Relaxed structures from a DFT study of O at the coincidence interface of Mo(110) with Ru(0001)

They can include metastable forms and reference structures, such as a clean host or a free molecule. Learned potentials proposed many of the starting structures, and made any amorphous part.

A periodic cell (Mo90ORu64), relaxed in r2SCAN with the first 31 atoms held:
155
Lattice="-5.4571 -7.7175 0 11.8238 -2.5725 0 -0.0549 -0.0776 21.9907" pbc="T T T"
Ru -0.762 -8.306 18.39
Ru -5.352 -7.652 18.4
Ru 6.519 -7.525 18.443
Ru 1.784 -7.045 18.424
Ru 4.373 -6.079 18.427
Ru -0.421 -5.485 18.424
Ru 6.842 -4.699 18.4
Ru 9.372 -3.754 18.443
Ru 4.514 -3.25 18.439
Ru -0.374 -2.723 18.427
Ru 2.247 -1.646 18.439
Ru 4.053 -8.742 18.524
Ru -2.884 -6.584 18.488
Ru 9.046 -6.485 18.524
Ru 7.026 -2.016 18.488
Ru 2.083 -4.283 18.559
Mo -3.232 -7.916 20.695
Mo 2.267 -7.928 20.73
Mo 4.991 -7.882 20.741
Mo 7.729 -7.918 20.704
Mo -0.415 -7.815 20.73
Mo 1.317 -5.367 20.724
Mo 6.768 -5.431 20.709
Mo -1.415 -5.324 20.73
Mo 4.039 -5.251 20.724
Mo 9.545 -5.314 20.741
Mo 0.518 -2.761 20.724
Mo 5.887 -2.788 20.695
Mo 11.262 -2.821 20.709
Mo 3.181 -2.73 20.727
Mo 8.598 -2.744 20.704
Mo 1.407 -9.117 0.941
Mo 6.858 -9.124 0.945
Mo -2.236 -6.54 0.941
Mo 5.049 -3.966 0.943
Mo 7.764 -3.977 0.945
Mo 1.408 -1.388 0.946
Mo 4.142 -1.386 0.945
Mo 4.131 -9.123 0.95
Mo 0.503 -6.535 0.972
Mo 3.222 -6.534 0.959
Mo 5.951 -6.549 0.956
Mo 8.675 -6.547 0.951
Mo -0.405 -3.968 0.957
Mo 2.32 -3.961 0.963
Mo 10.497 -3.974 0.957
Mo -3.13 -7.828 3.17
Mo -0.399 -7.822 3.167
Mo 2.33 -7.827 3.169
Mo 5.053 -7.828 3.173
Mo 7.782 -7.83 3.169
Mo -1.313 -5.252 3.169
Mo 1.422 -5.251 3.176
Mo 4.149 -5.252 3.17
Mo 6.87 -5.257 3.163
Mo 9.604 -5.256 3.169
Mo 0.51 -2.677 3.173
Mo 3.24 -2.678 3.167
Mo 5.965 -2.681 3.17
Mo 8.692 -2.684 3.167
Mo 11.418 -2.685 3.164
Mo 1.436 -9.112 5.386
Mo 4.157 -9.109 5.391
Mo 6.884 -9.113 5.393
Mo -2.209 -6.536 5.387
Mo 0.524 -6.535 5.389
Mo 3.249 -6.534 5.4
Mo 5.972 -6.538 5.395
Mo 8.704 -6.536 5.386
Mo -0.385 -3.962 5.393
Mo 2.341 -3.963 5.399
Mo 5.067 -3.967 5.391
Mo 7.8 -3.971 5.383
Mo 10.522 -3.967 5.397
Mo 1.427 -1.391 5.389
Mo 4.16 -1.391 5.394
Mo -3.116 -7.816 7.602
Mo -0.366 -7.815 7.581
Mo 2.355 -7.821 7.62
Mo 5.07 -7.821 7.611
Mo 7.802 -7.819 7.6
Mo 6.895 -5.258 7.611
Mo -1.292 -5.232 7.603
Mo 1.442 -5.238 7.622
Mo 4.169 -5.248 7.633
Mo 9.621 -5.246 7.606
Mo 0.528 -2.67 7.629
Mo 3.263 -2.671 7.623
Mo 6.012 -2.698 7.585
Mo 8.714 -2.676 7.616
Mo 11.433 -2.675 7.618
Mo 4.301 -1.409 9.711
Mo 1.467 -9.163 9.839
Mo 6.873 -9.092 9.812
Mo 0.509 -6.569 9.809
Mo 6.019 -6.62 9.849
Mo -2.21 -6.454 9.787
Mo 8.755 -6.5 9.84
Mo 7.784 -3.962 9.825
Mo 4.176 -9.063 9.865
Mo 3.267 -6.466 9.875
Mo 2.333 -3.97 9.887
Mo 5.064 -3.983 9.868
Mo 10.456 -3.969 9.865
Mo -0.332 -3.933 9.864
Mo 1.41 -1.401 9.856
O -2.438 -8.171 10.954
Ru 8.077 -7.762 12.01
Ru 1.134 -5.588 12.044
Ru 8.605 -2.361 12.033
Ru 0.781 -8.305 12.123
Ru 8.365 -5.014 12.14
Ru 3.643 -4.603 12.15
Ru 6.174 -3.378 12.117
Ru 1.247 -2.896 12.111
Ru 5.635 -8.864 12.165
Ru -4.125 -7.802 12.174
Ru 3.335 -7.354 12.164
Ru -1.262 -6.677 12.196
Ru 5.817 -6.032 12.194
Ru -1.241 -4.049 12.161
Ru 3.84 -2.049 12.172
Ru -0.896 -1.283 12.251
Ru -0.749 -8.262 14.227
Ru 1.77 -7.075 14.229
Ru -2.97 -6.589 14.238
Ru -0.456 -5.458 14.239
Ru 7.029 -2.06 14.244
Ru 2.206 -1.624 14.236
Ru 6.334 -10.254 14.296
Ru 4.04 -8.736 14.29
Ru 6.55 -7.542 14.252
Ru 9.027 -6.469 14.283
Ru 4.268 -6.012 14.266
Ru 6.82 -4.808 14.252
Ru 2.036 -4.329 14.268
Ru 9.297 -3.724 14.263
Ru 4.543 -3.289 14.256
Ru -0.282 -2.768 14.269
Ru 0.854 -8.36 16.324
Ru -3.838 -7.886 16.307
Ru 8.134 -7.757 16.315
Ru -1.369 -6.781 16.329
Ru 5.904 -6.091 16.344
Ru 1.136 -5.61 16.299
Ru 8.408 -5.02 16.348
Ru 3.617 -4.562 16.343
Ru 6.117 -3.342 16.308
Ru 1.305 -2.914 16.331
Ru 8.599 -2.298 16.329
Ru 3.799 -1.842 16.303
Ru 5.629 -8.829 16.352
Ru 3.353 -7.29 16.358
Ru -1.192 -4.067 16.356
Ru 10.907 -3.85 16.353

A periodic cell (Mo90ORu64), relaxed in r2SCAN with the first 31 atoms held:
155
Lattice="-5.4571 -7.7175 0 11.8238 -2.5725 0 -0.0549 -0.0776 21.9907" pbc="T T T"
Ru -0.762 -8.306 18.39
Ru -5.352 -7.652 18.4
Ru 6.519 -7.525 18.443
Ru 1.784 -7.045 18.424
Ru 4.373 -6.079 18.427
Ru -0.421 -5.485 18.424
Ru 6.842 -4.699 18.4
Ru 9.372 -3.754 18.443
Ru 4.514 -3.25 18.439
Ru -0.374 -2.723 18.427
Ru 2.247 -1.646 18.439
Ru 4.053 -8.742 18.524
Ru -2.884 -6.584 18.488
Ru 9.046 -6.485 18.524
Ru 7.026 -2.016 18.488
Ru 2.083 -4.283 18.559
Mo -3.232 -7.916 20.695
Mo 2.267 -7.928 20.73
Mo 4.991 -7.882 20.741
Mo 7.729 -7.918 20.704
Mo -0.415 -7.815 20.73
Mo 1.317 -5.367 20.724
Mo 6.768 -5.431 20.709
Mo -1.415 -5.324 20.73
Mo 4.039 -5.251 20.724
Mo 9.545 -5.314 20.741
Mo 0.518 -2.761 20.724
Mo 5.887 -2.788 20.695
Mo 11.262 -2.821 20.709
Mo 3.181 -2.73 20.727
Mo 8.598 -2.744 20.704
Mo 1.392 -9.113 0.941
Mo 6.846 -9.122 0.944
Mo -2.25 -6.539 0.942
Mo 5.035 -3.964 0.943
Mo 7.752 -3.973 0.944
Mo 1.394 -1.388 0.945
Mo 4.128 -1.384 0.944
Mo 4.118 -9.119 0.952
Mo 0.488 -6.532 0.971
Mo 3.209 -6.531 0.958
Mo 5.938 -6.545 0.955
Mo 8.663 -6.545 0.95
Mo -0.42 -3.966 0.957
Mo 2.306 -3.959 0.962
Mo 10.484 -3.972 0.954
Mo -3.156 -7.822 3.169
Mo -0.427 -7.818 3.168
Mo 2.303 -7.823 3.169
Mo 5.025 -7.825 3.171
Mo 7.754 -7.826 3.166
Mo 6.844 -5.255 3.16
Mo 9.576 -5.251 3.169
Mo -1.336 -5.25 3.166
Mo 1.393 -5.246 3.174
Mo 4.123 -5.247 3.171
Mo 0.484 -2.672 3.171
Mo 3.214 -2.673 3.168
Mo 5.937 -2.675 3.171
Mo 8.661 -2.677 3.164
Mo 11.393 -2.681 3.162
Mo 1.387 -9.101 5.392
Mo 4.118 -9.103 5.387
Mo 6.848 -9.106 5.391
Mo -2.252 -6.529 5.388
Mo 0.481 -6.529 5.389
Mo 3.205 -6.525 5.399
Mo 5.934 -6.541 5.383
Mo 8.675 -6.538 5.376
Mo -0.425 -3.955 5.392
Mo 2.305 -3.951 5.398
Mo 5.03 -3.961 5.398
Mo 7.758 -3.96 5.372
Mo 10.484 -3.963 5.391
Mo 1.391 -1.385 5.393
Mo 4.115 -1.382 5.395
Mo 6.896 -5.292 7.534
Mo -3.157 -7.815 7.616
Mo -0.435 -7.8 7.594
Mo 2.302 -7.808 7.616
Mo 5.021 -7.819 7.602
Mo 7.754 -7.824 7.631
Mo -1.34 -5.235 7.602
Mo 1.388 -5.227 7.608
Mo 4.081 -5.24 7.617
Mo 9.582 -5.244 7.608
Mo 0.482 -2.667 7.623
Mo 3.215 -2.661 7.627
Mo 8.661 -2.669 7.6
Mo 11.386 -2.675 7.608
Mo 5.918 -2.627 7.598
O 6.318 -5.005 9.437
Mo 6.87 -9.188 9.829
Mo 1.394 -9.128 9.849
Mo 0.442 -6.546 9.81
Mo 7.843 -3.817 9.825
Mo 4.15 -1.242 9.847
Mo 4.104 -9.043 9.854
Mo -2.294 -6.496 9.853
Mo 3.165 -6.46 9.854
Mo 8.774 -6.525 9.882
Mo 2.235 -3.95 9.877
Mo 10.439 -3.952 9.852
Mo -0.398 -3.936 9.86
Mo 1.4 -1.419 9.865
Mo 5.859 -6.849 9.991
Mo 4.84 -3.812 10.032
Ru 8.092 -7.764 12.037
Ru 1.153 -5.598 12.04
Ru 8.638 -2.367 12.036
Ru 5.666 -8.876 12.146
Ru 0.815 -8.313 12.142
Ru -3.873 -7.843 12.103
Ru -1.291 -6.829 12.141
Ru 8.384 -5.004 12.134
Ru 3.622 -4.609 12.149
Ru 6.212 -3.386 12.149
Ru 1.275 -2.921 12.138
Ru 3.397 -7.341 12.164
Ru -1.227 -4.086 12.185
Ru 3.775 -1.925 12.161
Ru -0.801 -1.311 12.202
Ru 5.879 -6.079 12.286
Ru -0.728 -8.272 14.234
Ru 1.799 -7.076 14.229
Ru -2.936 -6.591 14.245
Ru -0.446 -5.496 14.235
Ru 9.342 -3.728 14.249
Ru 7.048 -2.062 14.247
Ru 2.215 -1.63 14.249
Ru 4.074 -8.742 14.29
Ru -5.435 -7.7 14.263
Ru 6.577 -7.572 14.271
Ru 9.041 -6.472 14.281
Ru 4.283 -6.001 14.278
Ru 6.852 -4.796 14.278
Ru 2.041 -4.336 14.273
Ru 4.547 -3.284 14.259
Ru -0.267 -2.776 14.267
Ru 5.647 -8.848 16.347
Ru 0.872 -8.36 16.332
Ru -3.826 -7.887 16.305
Ru 8.147 -7.76 16.327
Ru -1.359 -6.788 16.329
Ru 5.918 -6.092 16.349
Ru 1.145 -5.616 16.296
Ru 8.431 -5.018 16.347
Ru 3.619 -4.561 16.344
Ru 6.12 -3.34 16.308
Ru 1.31 -2.924 16.343
Ru 8.617 -2.303 16.321
Ru 3.809 -1.844 16.307
Ru -0.9 -1.275 16.343
Ru 3.366 -7.294 16.354
Ru -1.178 -4.078 16.351

A periodic cell (Mo90ORu64), relaxed in r2SCAN with the first 31 atoms held:
155
Lattice="-5.4571 -7.7175 0 11.8238 -2.5725 0 -0.0549 -0.0776 21.9907" pbc="T T T"
Ru -0.762 -8.306 18.39
Ru -5.352 -7.652 18.4
Ru 6.519 -7.525 18.443
Ru 1.784 -7.045 18.424
Ru 4.373 -6.079 18.427
Ru -0.421 -5.485 18.424
Ru 6.842 -4.699 18.4
Ru 9.372 -3.754 18.443
Ru 4.514 -3.25 18.439
Ru -0.374 -2.723 18.427
Ru 2.247 -1.646 18.439
Ru 4.053 -8.742 18.524
Ru -2.884 -6.584 18.488
Ru 9.046 -6.485 18.524
Ru 7.026 -2.016 18.488
Ru 2.083 -4.283 18.559
Mo -3.232 -7.916 20.695
Mo 2.267 -7.928 20.73
Mo 4.991 -7.882 20.741
Mo 7.729 -7.918 20.704
Mo -0.415 -7.815 20.73
Mo 1.317 -5.367 20.724
Mo 6.768 -5.431 20.709
Mo -1.415 -5.324 20.73
Mo 4.039 -5.251 20.724
Mo 9.545 -5.314 20.741
Mo 0.518 -2.761 20.724
Mo 5.887 -2.788 20.695
Mo 11.262 -2.821 20.709
Mo 3.181 -2.73 20.727
Mo 8.598 -2.744 20.704
Mo 1.402 -9.115 0.943
Mo 6.854 -9.123 0.946
Mo -2.242 -6.539 0.942
Mo 5.042 -3.964 0.945
Mo 7.759 -3.976 0.946
Mo 1.403 -1.389 0.946
Mo 4.136 -1.384 0.945
Mo 4.126 -9.121 0.952
Mo 0.497 -6.533 0.972
Mo 3.217 -6.533 0.958
Mo 5.946 -6.546 0.958
Mo 8.671 -6.545 0.952
Mo -0.411 -3.968 0.957
Mo 2.314 -3.961 0.964
Mo 10.491 -3.973 0.958
Mo -3.139 -7.825 3.174
Mo -0.411 -7.82 3.168
Mo 2.316 -7.824 3.169
Mo 5.043 -7.826 3.173
Mo 7.772 -7.827 3.169
Mo 6.86 -5.254 3.163
Mo 9.593 -5.254 3.172
Mo -1.323 -5.249 3.172
Mo 1.408 -5.248 3.177
Mo 4.137 -5.249 3.174
Mo 0.5 -2.676 3.174
Mo 3.228 -2.674 3.172
Mo 5.953 -2.677 3.171
Mo 8.68 -2.682 3.168
Mo 11.411 -2.684 3.165
Mo 1.413 -9.106 5.388
Mo 4.141 -9.107 5.385
Mo 6.873 -9.111 5.395
Mo -2.224 -6.536 5.392
Mo 0.507 -6.534 5.396
Mo 3.232 -6.529 5.399
Mo 5.963 -6.536 5.393
Mo 8.689 -6.536 5.391
Mo -0.398 -3.96 5.4
Mo 2.322 -3.955 5.4
Mo 5.05 -3.961 5.397
Mo 7.779 -3.96 5.39
Mo 10.51 -3.963 5.392
Mo 1.413 -1.388 5.398
Mo 4.142 -1.386 5.402
Mo -3.126 -7.822 7.627
Mo -0.393 -7.818 7.597
Mo 2.332 -7.81 7.621
Mo 5.047 -7.823 7.593
Mo 7.793 -7.823 7.615
Mo -1.303 -5.249 7.612
Mo 1.429 -5.239 7.627
Mo 4.137 -5.233 7.614
Mo 6.877 -5.246 7.605
Mo 9.612 -5.249 7.6
Mo 0.518 -2.674 7.63
Mo 3.242 -2.664 7.634
Mo 5.958 -2.665 7.619
Mo 8.688 -2.663 7.606
Mo 11.419 -2.681 7.617
Mo 5.933 -6.577 9.731
Mo 4.16 -9.059 9.849
Mo 6.864 -9.146 9.829
Mo 0.475 -6.568 9.825
Mo -2.251 -6.541 9.824
Mo 8.81 -6.532 9.816
Mo 10.436 -3.961 9.822
Mo 7.785 -3.885 9.778
Mo 4.217 -1.299 9.846
Mo 1.444 -9.13 9.855
Mo 3.263 -6.47 9.875
Mo 2.343 -3.964 9.886
Mo 5.034 -3.974 9.879
Mo -0.332 -3.936 9.859
Mo 1.411 -1.419 9.883
O 7.388 -6.326 11.245
Ru 1.118 -5.588 12.045
Ru 8.63 -2.332 12.028
Ru 5.656 -8.827 12.118
Ru -3.846 -7.874 12.12
Ru -3.584 -5.39 12.081
Ru 8.531 -4.866 12.124
Ru 6.174 -3.354 12.072
Ru 1.259 -2.928 12.135
Ru 3.727 -1.932 12.148
Ru 0.807 -8.337 12.154
Ru 3.332 -7.37 12.178
Ru -1.298 -6.822 12.155
Ru 5.589 -6.016 12.191
Ru 3.569 -4.544 12.183
Ru -1.197 -4.08 12.181
Ru -0.828 -1.31 12.204
Ru 6.374 -10.253 14.246
Ru -0.745 -8.274 14.237
Ru 6.553 -7.542 14.231
Ru 1.767 -7.076 14.24
Ru -0.456 -5.487 14.245
Ru 6.825 -4.812 14.206
Ru 7.036 -2.076 14.245
Ru 4.065 -8.734 14.292
Ru -2.93 -6.603 14.267
Ru 9.036 -6.464 14.281
Ru 4.235 -6 14.284
Ru 2.019 -4.328 14.286
Ru 9.327 -3.707 14.256
Ru 4.542 -3.266 14.255
Ru -0.275 -2.774 14.272
Ru 2.2 -1.633 14.258
Ru 5.65 -8.832 16.332
Ru 0.86 -8.369 16.332
Ru -3.84 -7.887 16.312
Ru 8.138 -7.754 16.317
Ru -1.358 -6.792 16.343
Ru 5.906 -6.091 16.329
Ru 1.134 -5.613 16.308
Ru 8.411 -5.011 16.335
Ru 3.614 -4.555 16.348
Ru -1.19 -4.072 16.348
Ru 10.92 -3.84 16.345
Ru 6.123 -3.358 16.287
Ru 1.3 -2.923 16.349
Ru 8.608 -2.297 16.331
Ru 3.803 -1.842 16.311
Ru 3.354 -7.296 16.365

A periodic cell (Mo89ORu64), relaxed in r2SCAN with the first 31 atoms held:
154
Lattice="-5.4571 -7.7175 0 11.8238 -2.5725 0 -0.0549 -0.0776 21.9907" pbc="T T T"
Ru -0.762 -8.306 18.39
Ru -5.352 -7.652 18.4
Ru 6.519 -7.525 18.443
Ru 1.784 -7.045 18.424
Ru 4.373 -6.079 18.427
Ru -0.421 -5.485 18.424
Ru 6.842 -4.699 18.4
Ru 9.372 -3.754 18.443
Ru 4.514 -3.25 18.439
Ru -0.374 -2.723 18.427
Ru 2.247 -1.646 18.439
Ru 4.053 -8.742 18.524
Ru -2.884 -6.584 18.488
Ru 9.046 -6.485 18.524
Ru 7.026 -2.016 18.488
Ru 2.083 -4.283 18.559
Mo -3.232 -7.916 20.695
Mo 2.267 -7.928 20.73
Mo 4.991 -7.882 20.741
Mo 7.729 -7.918 20.704
Mo -0.415 -7.815 20.73
Mo 1.317 -5.367 20.724
Mo 6.768 -5.431 20.709
Mo -1.415 -5.324 20.73
Mo 4.039 -5.251 20.724
Mo 9.545 -5.314 20.741
Mo 0.518 -2.761 20.724
Mo 5.887 -2.788 20.695
Mo 11.262 -2.821 20.709
Mo 3.181 -2.73 20.727
Mo 8.598 -2.744 20.704
Mo -2.231 -6.538 0.95
Mo 1.413 -9.114 0.951
Mo 4.137 -9.119 0.959
Mo 6.865 -9.121 0.955
Mo 0.507 -6.532 0.982
Mo 3.226 -6.532 0.965
Mo 5.956 -6.544 0.97
Mo 8.682 -6.545 0.961
Mo -0.401 -3.965 0.969
Mo 2.325 -3.959 0.972
Mo 5.054 -3.964 0.952
Mo 7.771 -3.975 0.954
Mo 10.502 -3.971 0.968
Mo 1.412 -1.388 0.956
Mo 4.145 -1.383 0.954
Mo -3.122 -7.819 3.192
Mo -0.397 -7.812 3.176
Mo 2.341 -7.821 3.184
Mo 5.07 -7.82 3.183
Mo 7.794 -7.824 3.183
Mo 6.885 -5.257 3.179
Mo -1.306 -5.243 3.19
Mo 1.429 -5.245 3.195
Mo 4.16 -5.246 3.187
Mo 9.614 -5.25 3.192
Mo 0.521 -2.672 3.191
Mo 3.249 -2.671 3.189
Mo 5.974 -2.677 3.184
Mo 8.703 -2.679 3.184
Mo 11.43 -2.68 3.183
Mo 1.422 -9.089 5.385
Mo 4.181 -9.102 5.411
Mo 6.901 -9.111 5.426
Mo -2.191 -6.532 5.417
Mo 0.536 -6.528 5.416
Mo 3.272 -6.529 5.419
Mo 5.995 -6.535 5.42
Mo 8.727 -6.529 5.426
Mo -0.374 -3.951 5.427
Mo 2.36 -3.955 5.425
Mo 5.091 -3.965 5.417
Mo 7.808 -3.964 5.413
Mo 10.547 -3.965 5.424
Mo 1.441 -1.385 5.422
Mo 4.179 -1.384 5.423
Mo 8.651 -2.601 7.52
Mo -3.088 -7.821 7.639
Mo -0.349 -7.813 7.624
Mo 5.108 -7.825 7.647
Mo 7.844 -7.816 7.622
Mo -1.262 -5.22 7.646
Mo 1.477 -5.245 7.641
Mo 3.305 -2.674 7.647
Mo 2.378 -7.805 7.651
Mo 4.207 -5.251 7.654
Mo 6.939 -5.254 7.664
Mo 9.688 -5.223 7.713
Mo 0.588 -2.685 7.67
Mo 6.009 -2.676 7.663
Mo 11.474 -2.707 7.711
O 9.821 -3.413 8.998
Mo 0.533 -6.563 9.84
Mo 1.512 -9.172 9.883
Mo 4.249 -9.168 9.905
Mo 6.989 -9.12 9.857
Mo 6.063 -6.63 9.856
Mo -2.201 -6.521 9.865
Mo 3.322 -6.487 9.885
Mo 8.806 -6.544 9.903
Mo 2.385 -3.979 9.895
Mo 5.103 -4 9.89
Mo 7.984 -3.965 9.884
Mo -0.277 -3.932 9.866
Mo 1.54 -1.419 9.868
Mo 4.266 -1.303 9.862
Ru 5.651 -8.865 12.117
Ru 0.79 -8.311 12.138
Ru -3.93 -7.844 12.099
Ru 8.074 -7.769 12.056
Ru 1.132 -5.589 12.072
Ru 8.339 -5.018 12.144
Ru 3.628 -4.578 12.142
Ru -1.256 -4.081 12.148
Ru 10.894 -3.866 12.109
Ru 6.178 -3.367 12.086
Ru 1.214 -2.886 12.081
Ru 8.595 -2.324 12.098
Ru 3.709 -1.924 12.148
Ru 3.341 -7.366 12.161
Ru -1.312 -6.822 12.158
Ru 5.788 -6.01 12.194
Ru 6.331 -10.298 14.195
Ru -0.758 -8.272 14.236
Ru 6.545 -7.547 14.249
Ru 1.765 -7.07 14.235
Ru -2.964 -6.593 14.241
Ru -0.469 -5.474 14.236
Ru 9.311 -3.73 14.227
Ru 4.531 -3.27 14.245
Ru -0.31 -2.744 14.211
Ru 2.185 -1.627 14.241
Ru 4.055 -8.735 14.289
Ru 9.031 -6.478 14.284
Ru 4.257 -6.007 14.264
Ru 6.803 -4.805 14.259
Ru 2.028 -4.325 14.26
Ru 7.013 -2.061 14.257
Ru 5.646 -8.851 16.33
Ru 0.856 -8.36 16.332
Ru -3.857 -7.884 16.292
Ru 8.13 -7.759 16.319
Ru -1.375 -6.784 16.329
Ru 5.899 -6.095 16.343
Ru 1.132 -5.606 16.295
Ru 8.409 -5.015 16.337
Ru 3.612 -4.557 16.337
Ru -1.184 -4.062 16.339
Ru 10.908 -3.846 16.337
Ru 6.104 -3.341 16.302
Ru 1.285 -2.917 16.323
Ru 8.603 -2.305 16.317
Ru 3.791 -1.843 16.307
Ru 3.354 -7.288 16.353

A periodic cell (Mo90ORu64), relaxed in r2SCAN with the first 31 atoms held:
155
Lattice="-5.4571 -7.7175 0 11.8238 -2.5725 0 -0.0549 -0.0776 21.9907" pbc="T T T"
Ru -0.762 -8.306 18.39
Ru -5.352 -7.652 18.4
Ru 6.519 -7.525 18.443
Ru 1.784 -7.045 18.424
Ru 4.373 -6.079 18.427
Ru -0.421 -5.485 18.424
Ru 6.842 -4.699 18.4
Ru 9.372 -3.754 18.443
Ru 4.514 -3.25 18.439
Ru -0.374 -2.723 18.427
Ru 2.247 -1.646 18.439
Ru 4.053 -8.742 18.524
Ru -2.884 -6.584 18.488
Ru 9.046 -6.485 18.524
Ru 7.026 -2.016 18.488
Ru 2.083 -4.283 18.559
Mo -3.232 -7.916 20.695
Mo 2.267 -7.928 20.73
Mo 4.991 -7.882 20.741
Mo 7.729 -7.918 20.704
Mo -0.415 -7.815 20.73
Mo 1.317 -5.367 20.724
Mo 6.768 -5.431 20.709
Mo -1.415 -5.324 20.73
Mo 4.039 -5.251 20.724
Mo 9.545 -5.314 20.741
Mo 0.518 -2.761 20.724
Mo 5.887 -2.788 20.695
Mo 11.262 -2.821 20.709
Mo 3.181 -2.73 20.727
Mo 8.598 -2.744 20.704
Mo 1.4 -9.117 0.942
Mo 6.852 -9.124 0.946
Mo -2.244 -6.54 0.942
Mo 5.041 -3.966 0.946
Mo 7.759 -3.978 0.944
Mo 1.399 -1.39 0.945
Mo 4.133 -1.385 0.943
Mo 4.124 -9.122 0.951
Mo 0.495 -6.534 0.973
Mo 3.215 -6.534 0.957
Mo 5.944 -6.548 0.957
Mo 8.67 -6.546 0.951
Mo -0.413 -3.968 0.958
Mo 2.311 -3.962 0.962
Mo 10.489 -3.973 0.959
Mo -3.144 -7.828 3.173
Mo -0.414 -7.823 3.167
Mo 2.315 -7.826 3.169
Mo 5.038 -7.826 3.172
Mo 7.769 -7.83 3.168
Mo -1.326 -5.253 3.17
Mo 1.406 -5.251 3.177
Mo 6.858 -5.258 3.163
Mo 9.59 -5.257 3.173
Mo 4.134 -5.248 3.171
Mo 0.495 -2.677 3.175
Mo 3.224 -2.676 3.171
Mo 5.947 -2.681 3.169
Mo 8.675 -2.683 3.17
Mo 11.405 -2.685 3.164
Mo 1.402 -9.112 5.376
Mo 4.135 -9.109 5.388
Mo 6.861 -9.113 5.39
Mo -2.227 -6.54 5.39
Mo 0.5 -6.536 5.393
Mo 3.232 -6.53 5.387
Mo 5.96 -6.542 5.391
Mo 8.689 -6.541 5.389
Mo -0.402 -3.966 5.404
Mo 2.318 -3.956 5.403
Mo 5.046 -3.967 5.391
Mo 7.772 -3.969 5.389
Mo 10.498 -3.966 5.398
Mo 1.403 -1.389 5.396
Mo 4.131 -1.388 5.4
Mo -3.154 -7.819 7.623
Mo -0.432 -7.823 7.59
Mo 2.327 -7.816 7.568
Mo 5.073 -7.816 7.605
Mo 7.801 -7.835 7.6
Mo 6.88 -5.261 7.607
Mo 9.608 -5.258 7.605
Mo -1.308 -5.249 7.62
Mo 1.431 -5.22 7.617
Mo 4.151 -5.247 7.616
Mo 0.497 -2.669 7.632
Mo 3.226 -2.666 7.631
Mo 5.952 -2.68 7.607
Mo 8.675 -2.686 7.608
Mo 11.399 -2.676 7.614
O 2.274 -7.733 9.591
Mo 6.85 -9.15 9.831
Mo 0.485 -6.586 9.817
Mo 6.102 -6.641 9.832
Mo 8.774 -6.517 9.85
Mo 7.783 -4.031 9.833
Mo 10.411 -3.932 9.846
Mo 4.138 -1.275 9.845
Mo 4.145 -9.044 9.862
Mo -2.281 -6.518 9.856
Mo -0.349 -3.96 9.874
Mo 2.298 -3.935 9.893
Mo 5.016 -3.942 9.889
Mo 6.727 -1.683 9.906
Mo 1.377 -1.413 9.869
Mo 3.523 -6.27 10.015
Ru 8.075 -7.763 12.004
Ru 8.627 -2.354 12.029
Ru 5.657 -8.88 12.148
Ru -3.882 -7.845 12.103
Ru -1.282 -6.813 12.143
Ru 1.126 -5.597 12.054
Ru 6.16 -3.372 12.11
Ru 1.27 -2.915 12.143
Ru 0.793 -8.336 12.182
Ru 5.809 -6.021 12.172
Ru 8.382 -5.018 12.157
Ru 3.623 -4.568 12.157
Ru -1.248 -4.081 12.166
Ru 3.748 -1.931 12.155
Ru -0.81 -1.305 12.195
Ru 3.39 -7.319 12.27
Ru -0.745 -8.267 14.234
Ru 6.555 -7.541 14.232
Ru 1.773 -7.062 14.247
Ru -2.946 -6.587 14.239
Ru -0.458 -5.481 14.24
Ru 9.328 -3.723 14.244
Ru 7.047 -2.072 14.25
Ru 6.378 -10.267 14.255
Ru 4.073 -8.764 14.291
Ru 9.033 -6.476 14.284
Ru 4.291 -5.987 14.291
Ru 6.829 -4.812 14.251
Ru 2.032 -4.331 14.278
Ru 4.544 -3.273 14.267
Ru -0.278 -2.775 14.266
Ru 2.206 -1.623 14.251
Ru 5.65 -8.842 16.341
Ru 0.865 -8.365 16.333
Ru -3.833 -7.881 16.302
Ru 8.134 -7.757 16.318
Ru -1.367 -6.785 16.33
Ru 5.914 -6.095 16.344
Ru 1.135 -5.608 16.306
Ru 8.417 -5.018 16.342
Ru 3.618 -4.556 16.347
Ru 10.919 -3.844 16.34
Ru 6.119 -3.344 16.305
Ru 1.302 -2.918 16.342
Ru 8.609 -2.306 16.326
Ru 3.803 -1.84 16.312
Ru 3.365 -7.292 16.356
Ru -1.187 -4.072 16.352
